Relaxed structures from a DFT study of F on O's site in In2O3 (Ia-3)

They can include metastable forms, forms that only their symmetry keeps from distorting, and reference structures, such as a clean host or a free molecule. Many lattices were held, and may come from another functional. Learned potentials proposed many of the starting structures, and made any amorphous part.

A supercell with the defect (1 F, 32 In and 47 O atoms, charge +1), relaxed in r2SCAN:
80
Lattice="0 10.157 0 0 0 -10.157 -10.157 0 0" pbc="T T T"
In -7.627 7.964 -10.155
In -10.15 0.003 -10.144
In -7.635 2.889 -10.137
In -5.088 5.085 -10.141
In -2.532 7.252 -10.149
O -6.501 1.344 -9.19
O -3.657 3.733 -9.193
O -8.737 6.422 -9.188
O -1.434 8.819 -9.191
O -3.739 0.965 -8.764
O -0.973 1.425 -8.801
O -9.196 3.658 -8.815
O -4.113 6.499 -8.815
O -6.05 8.732 -8.819
O -6.42 4.108 -8.715
O -1.343 6.047 -8.734
O -8.822 9.191 -8.729
In -5.077 2.535 -7.965
In -0.007 7.623 -7.962
In -7.283 0.003 -7.634
In -2.207 0.002 -7.62
In -7.968 5.084 -7.619
In -2.887 5.086 -7.63
In -10.149 2.541 -7.276
In -5.092 7.601 -7.283
O -8.816 0.974 -6.504
O -1.315 4.144 -6.533
O -6.421 6.032 -6.495
O -3.76 9.197 -6.487
O -6.029 1.408 -6.406
O -4.1 3.642 -6.414
O -9.195 6.512 -6.42
O -0.979 8.749 -6.418
O -6.547 8.787 -6.074
O -1.451 1.357 -6.018
O -8.729 3.742 -6.043
O -3.661 6.414 -6.036
In -10.15 0.005 -5.079
In -7.611 2.204 -5.088
In -2.478 2.97 -5.129
In -10.144 5.097 -5.08
In -5.083 5.065 -5.077
In -7.63 7.258 -5.077
In -2.541 7.965 -5.083
In -5.165 10.069 -5.093
F -3.584 1.293 -4.173
O -6.51 3.743 -4.091
O -1.439 6.417 -4.108
O -8.728 8.822 -4.109
O -6.357 0.977 -3.654
O -9.16 1.427 -3.736
O -0.953 3.661 -3.744
O -3.729 3.997 -3.656
O -6.032 6.503 -3.74
O -4.11 8.79 -3.714
O -1.345 9.193 -3.653
O -8.816 6.053 -3.648
In -10.154 7.616 -2.878
In -5.139 2.57 -2.826
In -7.96 0.002 -2.536
In -7.285 5.095 -2.523
In -2.196 5.066 -2.535
In -2.836 10.054 -2.438
In -10.141 2.543 -2.195
In -5.089 7.61 -2.188
O -1.331 0.966 -1.417
O -4.084 1.391 -1.428
O -8.818 4.115 -1.422
O -3.746 6.027 -1.441
O -6.42 9.195 -1.432
O -6.064 3.664 -1.305
O -0.973 6.501 -1.345
O -9.193 8.736 -1.339
O -8.728 1.343 -0.965
O -1.421 3.731 -0.975
O -6.506 6.425 -0.963
O -3.674 8.78 -0.932
In -5.093 -0.001 -0.004
In -2.532 2.2 -0.003
In 0 5.082 0

A supercell with the defect (1 F, 32 In and 47 O atoms, charge +1), relaxed in HSE06:
80
Lattice="0 10.157 0 0 0 -10.157 -10.157 0 0" pbc="T T T"
In -7.629 7.958 -10.155
In -10.15 0.002 -10.142
In -7.634 2.886 -10.136
In -5.088 5.084 -10.141
In -2.532 7.253 -10.147
O -6.5 1.341 -9.185
O -3.657 3.732 -9.188
O -8.738 6.42 -9.179
O -1.434 8.819 -9.182
O -3.74 0.97 -8.771
O -0.979 1.424 -8.801
O -9.188 3.658 -8.816
O -4.108 6.496 -8.816
O -6.058 8.73 -8.819
O -6.418 4.101 -8.715
O -1.341 6.054 -8.735
O -8.825 9.184 -8.729
In -5.076 2.533 -7.963
In -0.008 7.624 -7.957
In -7.288 0.002 -7.634
In -2.21 0.004 -7.618
In -7.965 5.084 -7.618
In -2.885 5.086 -7.632
In -10.147 2.541 -7.28
In -5.093 7.599 -7.286
O -8.818 0.98 -6.501
O -1.311 4.143 -6.534
O -6.42 6.039 -6.494
O -3.762 9.189 -6.487
O -6.037 1.404 -6.408
O -4.093 3.645 -6.416
O -9.189 6.513 -6.417
O -0.985 8.754 -6.414
O -6.549 8.788 -6.078
O -1.449 1.362 -6.024
O -8.728 3.744 -6.049
O -3.662 6.414 -6.042
In -10.151 0.007 -5.077
In -7.612 2.207 -5.088
In -2.474 2.976 -5.132
In -10.142 5.099 -5.079
In -5.084 5.066 -5.079
In -7.632 7.261 -5.075
In -2.541 7.963 -5.082
In -5.17 10.065 -5.097
F -3.579 1.293 -4.181
O -6.509 3.744 -4.087
O -1.438 6.417 -4.101
O -8.729 8.825 -4.1
O -6.353 0.982 -3.657
O -9.154 1.427 -3.736
O -0.957 3.666 -3.744
O -3.73 3.997 -3.659
O -6.038 6.502 -3.74
O -4.105 8.794 -3.716
O -8.817 6.061 -3.647
O -1.344 9.186 -3.649
In -10.155 7.617 -2.873
In -5.14 2.574 -2.824
In -7.957 0.002 -2.534
In -7.288 5.096 -2.523
In -2.198 5.067 -2.534
In -2.834 10.051 -2.435
In -10.141 2.543 -2.196
In -5.09 7.608 -2.191
O -1.331 0.969 -1.413
O -4.081 1.386 -1.434
O -8.819 4.109 -1.42
O -3.747 6.032 -1.44
O -6.419 9.188 -1.431
O -6.07 3.665 -1.305
O -0.978 6.499 -1.342
O -9.187 8.736 -1.336
O -8.728 1.341 -0.97
O -1.419 3.73 -0.981
O -6.507 6.422 -0.968
O -3.675 8.778 -0.936
In -2.531 2.2 -0.004
In 0 5.082 0
In -5.095 10.153 -0.003

A supercell with the defect (1 F, 32 In and 47 O atoms, charge +1), relaxed in PBEsol:
80
Lattice="0 10.157 0 0 0 -10.157 -10.157 0 0" pbc="T T T"
In -7.628 7.964 -10.155
In -10.151 0.003 -10.143
In -7.635 2.89 -10.136
In -5.089 5.085 -10.14
In -2.532 7.25 -10.149
O -6.5 1.344 -9.189
O -3.659 3.732 -9.191
O -8.739 6.423 -9.183
O -1.433 8.818 -9.188
O -3.739 0.968 -8.768
O -0.976 1.423 -8.801
O -9.194 3.66 -8.814
O -4.111 6.497 -8.814
O -6.053 8.734 -8.818
O -6.42 4.104 -8.715
O -1.342 6.05 -8.736
O -8.823 9.188 -8.731
In -5.076 2.533 -7.966
In -0.008 7.624 -7.962
In -7.284 0.003 -7.635
In -2.208 0.003 -7.619
In -7.969 5.084 -7.618
In -2.888 5.086 -7.63
In -10.149 2.541 -7.275
In -5.093 7.6 -7.282
O -8.815 0.977 -6.502
O -1.312 4.146 -6.534
O -6.421 6.034 -6.492
O -3.76 9.193 -6.485
O -6.031 1.404 -6.409
O -4.096 3.645 -6.416
O -9.192 6.512 -6.42
O -0.981 8.754 -6.418
O -6.549 8.786 -6.077
O -1.447 1.36 -6.021
O -8.73 3.742 -6.044
O -3.663 6.415 -6.039
In -10.15 0.006 -5.078
In -7.61 2.203 -5.089
In -2.476 2.973 -5.13
In -10.143 5.098 -5.079
In -5.082 5.065 -5.077
In -7.631 7.257 -5.075
In -2.541 7.965 -5.083
In -5.167 10.065 -5.093
F -3.58 1.291 -4.178
O -6.508 3.742 -4.09
O -1.438 6.418 -4.105
O -8.73 8.822 -4.105
O -6.357 0.978 -3.656
O -9.157 1.426 -3.736
O -0.953 3.666 -3.742
O -3.729 3.998 -3.659
O -6.035 6.499 -3.739
O -4.107 8.788 -3.714
O -1.345 9.191 -3.654
O -8.816 6.057 -3.648
In -10.155 7.617 -2.877
In -5.138 2.571 -2.827
In -7.96 0.002 -2.535
In -7.285 5.095 -2.523
In -2.196 5.066 -2.535
In -2.837 10.052 -2.437
In -10.141 2.543 -2.195
In -5.09 7.608 -2.187
O -1.331 0.968 -1.415
O -4.082 1.388 -1.429
O -8.818 4.113 -1.419
O -3.746 6.029 -1.438
O -6.421 9.191 -1.43
O -6.068 3.667 -1.306
O -0.976 6.499 -1.345
O -9.191 8.739 -1.339
O -8.729 1.343 -0.967
O -1.418 3.73 -0.978
O -6.505 6.425 -0.964
O -3.677 8.779 -0.931
In -5.095 -0.001 -0.004
In -2.532 2.199 -0.004
In 0 5.082 0

A supercell with the defect (1 F, 32 In and 47 O atoms, charge +1), relaxed in RPBE:
80
Lattice="0 10.157 0 0 0 -10.157 -10.157 0 0" pbc="T T T"
In -7.629 7.967 -10.155
In -10.151 0.005 -10.143
In -7.636 2.892 -10.134
In -5.09 5.086 -10.137
In -2.531 7.247 -10.149
O -6.51 1.34 -9.193
O -3.649 3.737 -9.195
O -8.729 6.418 -9.189
O -1.445 8.825 -9.194
O -3.745 0.963 -8.758
O -0.973 1.435 -8.808
O -9.2 3.651 -8.818
O -4.115 6.509 -8.819
O -6.049 8.724 -8.825
O -6.415 4.109 -8.702
O -1.337 6.045 -8.725
O -8.829 9.194 -8.72
In -5.075 2.533 -7.966
In -0.008 7.625 -7.964
In -7.281 0.004 -7.636
In -2.208 0.003 -7.62
In -7.971 5.086 -7.618
In -2.891 5.085 -7.629
In -10.15 2.541 -7.273
In -5.094 7.601 -7.281
O -8.819 0.974 -6.514
O -1.307 4.15 -6.544
O -6.415 6.028 -6.501
O -3.767 9.198 -6.496
O -6.022 1.414 -6.4
O -4.102 3.631 -6.408
O -9.198 6.523 -6.415
O -0.978 8.742 -6.414
O -6.562 8.79 -6.076
O -1.458 1.352 -6.018
O -8.719 3.749 -6.039
O -3.652 6.408 -6.034
In -10.148 0.006 -5.081
In -7.608 2.203 -5.09
In -2.476 2.973 -5.13
In -10.143 5.098 -5.079
In -5.081 5.064 -5.075
In -7.63 7.253 -5.074
In -2.541 7.966 -5.084
In -5.169 10.063 -5.09
F -3.561 1.28 -4.18
O -6.519 3.748 -4.091
O -1.449 6.412 -4.11
O -8.718 8.828 -4.111
O -9.161 1.437 -3.743
O -0.948 3.653 -3.748
O -6.029 6.511 -3.745
O -4.108 8.776 -3.718
O -6.35 0.973 -3.644
O -3.732 4.001 -3.648
O -8.822 6.052 -3.636
O -1.338 9.196 -3.649
In -10.155 7.619 -2.881
In -5.138 2.571 -2.826
In -7.962 0.003 -2.537
In -7.282 5.096 -2.521
In -2.196 5.066 -2.536
In -2.836 10.05 -2.438
In -10.14 2.543 -2.195
In -5.089 7.607 -2.185
O -1.324 0.966 -1.43
O -4.083 1.396 -1.423
O -8.823 4.117 -1.43
O -3.753 6.021 -1.449
O -6.416 9.195 -1.443
O -6.062 3.655 -1.296
O -0.972 6.51 -1.341
O -9.197 8.729 -1.335
O -8.717 1.338 -0.963
O -1.429 3.736 -0.974
O -6.516 6.42 -0.958
O -3.67 8.782 -0.924
In -5.096 0.001 -0.006
In -2.534 2.198 -0.006
In -0.001 5.083 -0.001
